Relaxed surfaces of Ba6Al2Te3O18 (Immm)

Miller indices refer to the conventional cell with roughly a = 17.1 Å, b = 8.0 Å, c = 5.7 Å. A slab's termination, or an adsorbate's site, needn't be the most stable one. Unless it was free, the lattice is the bulk crystal's, which may come from another functional.

A (100) slab (8 Al, 24 Ba, 72 O and 12 Te atoms), relaxed in r2SCAN:
116
Lattice="8.0069 0 0 0 11.3756 0 0 0 33.1968" pbc="T T F"
O 7.817 1.434 7.868
O 7.819 4.245 7.868
O 0.175 7.122 7.868
O 0.173 9.933 7.868
Te 7.587 2.84 9.036
Te 0.405 8.528 9.036
O 5.636 2.84 9.106
O 2.356 8.528 9.106
Ba 1.827 0.239 9.188
O 2.481 2.839 9.157
Ba 1.827 5.44 9.189
Ba 6.165 5.927 9.188
O 5.511 8.527 9.157
Ba 6.165 11.128 9.189
Al 4.039 2.84 9.864
Al 3.953 8.527 9.864
O 7.85 1.565 10.453
O 7.85 4.114 10.453
O 0.142 7.253 10.453
O 0.142 9.801 10.453
O 4.075 1.376 10.88
O 4.074 4.302 10.881
O 3.917 7.064 10.88
O 3.918 9.99 10.881
Ba 1.716 2.84 12.178
Ba 6.276 8.528 12.178
O 2.152 0.06 12.263
Ba 6.2 2.839 12.303
O 2.152 5.619 12.264
Te 3.996 5.684 12.295
O 5.84 5.748 12.263
Ba 1.792 8.527 12.303
O 5.84 11.307 12.264
Te 3.996 11.371 12.295
O 4.024 1.451 13.696
O 4.025 4.229 13.697
O 3.968 7.139 13.696
O 3.967 9.916 13.697
O 8.001 1.523 13.949
O 8.001 4.156 13.949
O 7.998 7.211 13.949
O 7.998 9.844 13.949
Ba 1.927 0.001 15.035
Ba 1.929 5.678 15.039
Ba 6.065 5.689 15.035
Ba 6.063 11.366 15.039
Al 3.993 2.84 15.074
Al 3.999 8.528 15.074
O 2.017 2.841 15.235
O 5.986 2.838 15.247
O 2.005 8.526 15.247
O 5.975 8.529 15.235
Te 8.005 2.84 15.286
Te 7.993 8.528 15.286
O 3.99 1.381 16.477
O 4.001 4.298 16.477
O 4.002 7.069 16.477
O 3.991 9.986 16.477
O 8.006 1.454 16.66
O 8.004 4.225 16.66
O 7.993 7.142 16.66
O 7.995 9.913 16.66
O 1.983 5.685 17.89
Te 4.002 5.684 17.851
O 6.021 5.682 17.902
O 1.971 11.37 17.902
Te 3.99 11.371 17.851
O 6.009 11.373 17.89
Ba 2.062 2.834 18.102
Ba 5.932 2.845 18.098
Al 7.996 5.683 18.063
Ba 2.06 8.533 18.098
Ba 5.93 8.522 18.102
Al 8.002 11.371 18.063
O 3.994 1.312 19.188
O 3.997 4.367 19.188
O 3.997 7 19.188
O 3.995 10.055 19.188
O 7.971 1.384 19.441
O 0.022 4.295 19.44
O 0.021 7.072 19.441
O 7.97 9.982 19.44
Te 7.999 2.84 20.842
Ba 2.196 5.684 20.834
Te 7.999 8.528 20.842
Ba 5.796 11.372 20.834
O 1.836 2.775 20.874
O 6.155 2.904 20.873
O 6.156 8.463 20.874
O 1.836 8.592 20.873
Ba 5.719 5.683 20.959
Ba 2.273 11.371 20.959
O 7.92 1.459 22.257
O 0.071 4.221 22.256
O 0.072 7.147 22.257
O 7.921 9.909 22.256
O 4.146 1.27 22.684
O 3.846 4.41 22.684
O 3.846 6.958 22.684
O 4.146 10.097 22.684
Al 0.035 5.684 23.273
Al 7.957 11.371 23.273
Ba 2.162 2.596 23.95
Ba 5.83 3.083 23.948
Ba 5.83 8.284 23.95
Ba 2.162 8.771 23.948
O 1.632 5.683 24.031
O 6.485 5.684 23.98
O 1.507 11.372 23.98
O 6.36 11.371 24.031
Te 3.584 5.684 24.101
Te 4.408 11.371 24.101
O 4.178 1.401 25.269
O 3.815 4.278 25.269
O 3.814 7.089 25.269
O 4.177 9.966 25.269

A (310) slab (6 Al, 18 Ba, 54 O and 9 Te atoms), relaxed in r2SCAN:
87
Lattice="5.6878 0 0 2.8439 14.7751 0 0 0 29.7182" pbc="T T F"
Al 5.688 6.494 8.624
O 1.441 5.625 8.806
O 4.247 5.625 8.806
O 5.688 8.163 8.755
Ba 5.688 2.985 8.913
Ba 5.688 13.199 8.883
Ba 2.844 8.517 8.997
O 4.343 10.716 9.012
O 7.033 10.716 9.012
O 2.844 3.345 9.077
O 1.356 0.761 9.251
O 4.332 0.761 9.251
O 2.844 13.157 9.282
Te 2.844 4.872 10.091
Te 5.688 10.014 10.089
Te 2.844 14.72 10.273
O 2.844 6.484 10.987
O 4.384 9.106 11.118
O 6.992 9.106 11.118
Ba 2.844 1.625 11.256
O 1.389 4.183 11.267
O 4.299 4.183 11.267
Ba 2.844 11.434 11.316
O 5.688 11.601 11.338
O 5.688 1.706 11.441
O 4.257 13.99 11.489
O 7.118 13.99 11.489
Ba 5.688 6.785 11.644
Al 5.688 3.306 12.477
Al 5.688 13.148 12.521
O 2.844 0.12 13.642
O 1.461 2.587 13.615
O 4.226 2.587 13.615
Ba 2.844 5.061 13.62
Ba 5.688 9.81 13.624
O 5.688 4.875 13.745
O 4.296 12.352 13.718
O 7.08 12.352 13.718
Ba 5.688 0.009 13.788
O 2.844 10.02 13.78
O 4.362 7.25 13.893
O 7.014 7.25 13.893
Te 2.844 1.762 14.722
Te 2.844 11.521 14.859
Te 5.688 6.505 14.996
O 1.518 1.017 15.825
O 4.17 1.017 15.825
Ba 2.844 8.257 15.93
O 2.844 13.022 15.938
O 2.844 3.392 15.974
O 4.296 10.69 16.001
O 7.08 10.69 16.001
Ba 5.688 3.205 16.098
O 1.382 5.68 16.103
O 4.305 5.68 16.103
O 5.688 8.147 16.076
Ba 5.688 13.232 16.095
Al 2.844 4.961 17.241
Al 5.688 9.893 17.197
Ba 2.844 1.482 18.074
O 4.257 9.052 18.229
O 7.118 9.052 18.229
O 2.844 6.561 18.278
O 5.688 11.441 18.38
Ba 2.844 11.608 18.403
O 1.455 4.083 18.451
O 4.233 4.083 18.451
Ba 5.688 6.642 18.462
O 4.384 13.936 18.6
O 6.992 13.936 18.6
O 5.688 1.782 18.731
Te 2.844 8.322 19.445
Te 5.688 3.395 19.627
Te 5.688 13.028 19.629
O 2.844 9.885 20.436
O 1.488 7.506 20.467
O 4.2 7.506 20.467
O 5.688 4.922 20.642
O 4.343 12.326 20.706
O 7.033 12.326 20.706
Ba 2.844 14.524 20.721
Ba 2.844 5.282 20.805
Ba 5.688 9.842 20.835
O 1.403 2.642 20.912
O 4.285 2.642 20.912
O 2.844 0.103 20.963
Al 2.844 1.773 21.095

A (011) slab (6 Al, 18 Ba, 54 O and 9 Te atoms), relaxed in r2SCAN with the first 31 atoms held:
87
Lattice="9.8215 0 0 -4.9107 8.6056 0 0 0 29.7108" pbc="T T F"
Al 1.617 2.824 12.537
Al -3.294 5.782 12.537
O 0.808 1.422 13.676
Ba 8.108 2.773 13.66
O 3.229 2.975 13.682
O 0.771 4.21 13.728
O 5.681 4.396 13.728
O -1.681 5.63 13.682
Ba 3.197 5.833 13.66
O 5.718 7.184 13.676
Ba 3.373 0 13.785
O 8.288 0 13.788
O 5.645 1.687 13.779
O 0.735 6.919 13.779
Te 9.791 0 14.855
Te 4.881 3.012 14.855
Te -0.03 5.593 14.855
O 1.473 0 15.923
Ba 6.388 0 15.926
O 4.116 1.687 15.932
O -0.795 6.919 15.932
O 8.953 1.422 16.035
O 6.532 2.975 16.028
O -0.831 4.21 15.983
O 4.08 4.396 15.983
O 1.621 5.63 16.028
O 4.043 7.184 16.035
Ba 1.653 2.773 16.051
Ba -3.258 5.833 16.051
Al 8.144 2.824 17.174
Al 3.234 5.782 17.174
Al 0.016 5.744 8.686
Ba 1.734 2.65 8.939
O -0.803 4.309 8.93
O 1.673 5.652 8.864
Ba 6.334 5.695 8.94
O -0.868 7.138 8.959
O -0.751 1.628 9.146
O 6.679 2.995 9.124
O 4.033 6.99 9.123
Ba 6.643 0.185 9.16
O 4 1.267 9.164
O 3.996 4.251 9.175
O -3.256 8.473 9.213
Te -1.6 2.94 10.183
Te 3.285 5.636 10.179
Te -1.723 8.571 10.241
O 2.424 6.936 11.214
O 7.464 1.622 11.303
Ba 4.948 2.764 11.305
O 0.035 3.007 11.346
O 2.398 4.253 11.342
O -2.367 4.399 11.309
O -0.191 8.477 11.298
Ba 4.772 8.582 11.294
O 2.381 1.409 11.419
O 4.926 5.662 11.392
O -2.49 7.115 11.406
Ba 0.026 5.807 11.596
Ba 4.824 2.798 18.115
O 7.341 1.49 18.305
O -0.076 2.944 18.319
O 2.47 7.197 18.292
Ba 0.079 0.023 18.417
O 5.041 0.129 18.413
O 7.217 4.206 18.402
O 2.452 4.352 18.369
O 4.815 5.598 18.365
Ba -0.097 5.841 18.406
O -2.613 6.984 18.408
O 2.426 1.67 18.497
Te 6.573 0.034 19.47
Te 1.565 2.97 19.532
Te 6.45 5.666 19.527
O 8.106 0.133 20.497
O 0.854 4.355 20.535
O 0.851 7.339 20.547
O 0.817 1.615 20.588
O -1.828 5.61 20.587
O 5.601 6.977 20.565
Ba -1.793 8.42 20.551
O 5.718 1.468 20.752
Ba -1.484 2.911 20.771
O 3.178 2.954 20.847
O 5.653 4.296 20.781
Ba 3.116 5.956 20.772
Al 4.834 2.861 21.024

A (121) slab (8 Al, 24 Ba, 72 O and 12 Te atoms), relaxed in r2SCAN with the first 52 atoms held:
116
Lattice="9.9081 0 0 -3.4078 12.2988 0 0 0 29.7131" pbc="T T F"
Ba 3.258 2.277 12.108
O 8.273 2.181 12.165
Te 5.065 5.214 12.203
Ba 6.457 8.371 12.209
Al -1.756 11.45 12.168
O 0.834 0.875 12.696
O 5.724 0.948 12.673
O 4.293 6.844 12.702
O -0.954 7.077 12.712
Ba 1.702 5.788 13.125
Te 0.015 2.647 13.248
O 6.663 5.648 13.244
O -0.133 11.944 13.253
Ba 4.828 11.804 13.371
O 4.214 4.345 13.824
O -0.805 4.418 13.801
O -2.424 10.515 13.785
O 2.237 10.748 13.795
Te 4.873 0.079 14.294
O 1.665 3.113 14.332
Al -1.622 6.142 14.329
Ba 0.073 9.221 14.288
Ba 6.68 3.016 14.389
O 5.167 9.2 14.425
O 9.178 1.84 14.73
O 4.068 1.783 14.817
O 7.502 7.908 14.896
O 2.393 7.851 14.983
O 6.403 0.492 15.288
Ba 4.89 6.675 15.324
Ba 1.589 0.47 15.425
Al 3.284 3.549 15.384
O -0.003 6.579 15.381
Te 6.698 9.612 15.419
O 2.467 5.273 15.912
O 7.356 5.346 15.89
O 5.925 11.242 15.918
O 0.679 11.475 15.928
Ba 3.334 10.186 16.342
O 4.907 4.043 16.469
Te 1.648 7.045 16.465
O -1.612 10.046 16.46
Ba -0.039 3.903 16.588
O 2.616 2.615 17.001
O 7.278 2.847 17.011
O 5.847 8.743 17.04
O 0.828 8.816 17.017
Ba 5.114 1.32 17.504
Te 6.505 4.477 17.51
O 3.298 7.511 17.548
Al 0.011 10.54 17.545
Ba -1.595 7.414 17.605
O 6.115 6.192 8.006
O 1.83 0.342 8.084
Ba -1.476 10.06 8.476
O 5.747 11.407 8.458
O 0.836 11.558 8.496
Ba 5.341 3.92 8.818
Te 3.347 0.752 9.101
O 2.929 2.558 9.119
Al 6.502 7.172 9.309
O 5.891 8.887 9.405
O 0.594 8.801 9.533
Ba -0.112 1.55 9.644
O 7.41 2.64 9.672
Ba 3 7.259 10.047
O -1.793 7.522 10.013
Te 5.147 10.645 9.993
O 4.971 1.269 10.135
O 0.586 6.265 10.59
O 4.182 12.212 10.609
O 2.492 0.021 10.675
O 5.889 6.139 10.672
Al 6.647 1.739 11.021
Ba 8.356 4.77 11.023
Te -0.164 7.945 11.037
O 3.966 9.602 10.965
O 3.573 4.837 11.106
Ba 1.631 10.899 11.094
O 6.547 10.973 11.206
O -0.993 9.683 11.585
O 0.755 3.437 11.732
O 5.862 3.557 11.687
O 1.385 8.331 12.055
O 0.277 1.36 17.658
O 5.709 6.134 18.026
O 0.907 6.254 17.981
O 2.655 0.008 18.128
O 1.616 11.017 18.507
O 7.997 4.854 18.607
Ba 6.532 11.091 18.619
O 7.604 0.089 18.748
Te 1.826 1.747 18.676
Ba 3.215 4.921 18.69
Al 4.923 7.953 18.692
O 5.681 3.552 19.041
O -0.83 9.671 19.038
O 1.076 3.426 19.123
O 3.98 9.778 19.104
O 6.599 8.423 19.578
O 3.455 2.169 19.7
Ba 8.571 2.432 19.666
Te 3.016 11.345 19.72
O 4.161 7.052 20.041
Ba 1.774 8.141 20.069
O 1.068 0.89 20.18
O 5.679 0.805 20.308
Al 5.069 2.519 20.404
O -1.266 7.133 20.594
Te -1.684 8.939 20.612
Ba 6.23 5.771 20.895
O -2.581 10.432 21.217
Ba -0.269 11.93 21.237
O 2.416 10.583 21.255
O -0.167 9.349 21.629
O 5.456 3.5 21.707

A (110) slab (8 Al, 24 Ba, 72 O and 12 Te atoms), relaxed in r2SCAN:
116
Lattice="5.6878 0 0 0 18.9825 0 0 0 31.4958" pbc="T T F"
O 0 5.709 8.044
Ba 2.844 5.961 8.007
O 1.365 7.883 9.126
O 4.322 7.883 9.126
Ba 0 3.348 9.151
O 2.844 3.458 9.226
O 1.539 17.286 9.261
O 4.149 17.286 9.261
Te 0 6.723 9.677
Te 2.844 16.202 9.994
Ba 2.844 0.715 10.143
Ba 0 10.178 10.074
O 2.844 10.432 10.274
O 0 0.872 10.406
O 1.38 5.474 10.371
O 4.308 5.474 10.371
O 1.461 14.929 10.514
O 4.227 14.929 10.514
Al 2.844 4.183 10.896
Al 0 13.838 11.207
Ba 2.844 7.767 11.369
Ba 0 17.227 11.409
O 1.41 2.901 11.541
O 4.278 2.901 11.541
O 0 7.682 11.501
O 1.316 12.455 11.475
O 4.372 12.455 11.475
O 2.844 17.093 11.722
Te 2.844 11.234 11.932
Te 0 1.63 12.13
O 1.398 9.881 12.564
O 4.29 9.881 12.564
O 1.452 0.342 12.688
O 4.236 0.342 12.688
O 2.844 5.152 12.653
Ba 0 5.044 12.794
O 0 14.698 12.808
Ba 2.844 14.514 12.955
Al 0 8.628 13.176
Al 2.844 18.091 13.404
O 2.844 11.923 13.658
O 0 2.391 13.815
O 1.466 7.338 13.839
O 4.222 7.338 13.839
Ba 0 12.049 14.028
O 1.376 16.84 13.995
O 4.311 16.84 13.995
Ba 2.844 2.58 14.08
Te 2.844 6.082 14.431
Te 0 15.616 14.613
O 1.523 4.896 15.023
O 4.165 4.896 15.023
O 0 9.321 15.039
Ba 2.844 9.531 15.011
O 1.32 14.402 15.149
O 4.368 14.402 15.149
Ba 0 0.05 15.215
O 2.844 18.817 15.192
Ba 0 6.705 16.281
O 2.844 6.92 16.304
O 1.32 11.335 16.347
O 4.368 11.335 16.347
O 1.523 1.858 16.473
O 4.165 1.858 16.473
Ba 2.844 16.206 16.485
O 0 16.416 16.457
Te 0 10.121 16.883
Te 2.844 0.673 17.065
Ba 2.844 4.174 17.416
O 1.376 8.897 17.501
O 4.311 8.897 17.501
Ba 0 13.688 17.468
O 0 4.363 17.681
O 1.466 18.399 17.657
O 4.222 18.399 17.657
O 2.844 13.814 17.838
Al 2.844 7.646 18.092
Al 0 17.109 18.32
Ba 2.844 11.223 18.54
Ba 0 1.71 18.701
O 0 11.039 18.688
O 2.844 1.603 18.843
O 1.452 6.412 18.808
O 4.236 6.412 18.808
O 1.398 15.856 18.932
O 4.29 15.856 18.932
Te 0 5.125 19.366
Te 2.844 14.503 19.564
O 2.844 8.644 19.774
O 1.41 3.854 19.955
O 4.278 3.854 19.955
O 1.316 13.283 20.021
O 4.372 13.283 20.021
O 0 18.055 19.995
Ba 0 8.51 20.087
Ba 2.844 17.97 20.127
Al 0 11.899 20.289
Al 2.844 2.572 20.6
O 1.461 10.808 20.982
O 4.227 10.808 20.982
O 1.38 1.281 21.125
O 4.308 1.281 21.125
O 0 5.883 21.089
O 2.844 15.305 21.222
Ba 2.844 6.039 21.353
Ba 0 15.559 21.422
Te 2.844 9.535 21.502
Te 0 0.032 21.818
O 1.539 8.451 22.235
O 4.149 8.451 22.235
O 2.844 3.297 22.27
Ba 0 3.407 22.345
O 1.365 17.854 22.37
O 4.322 17.854 22.37
Ba 2.844 0.793 23.489
O 0 1.046 23.452
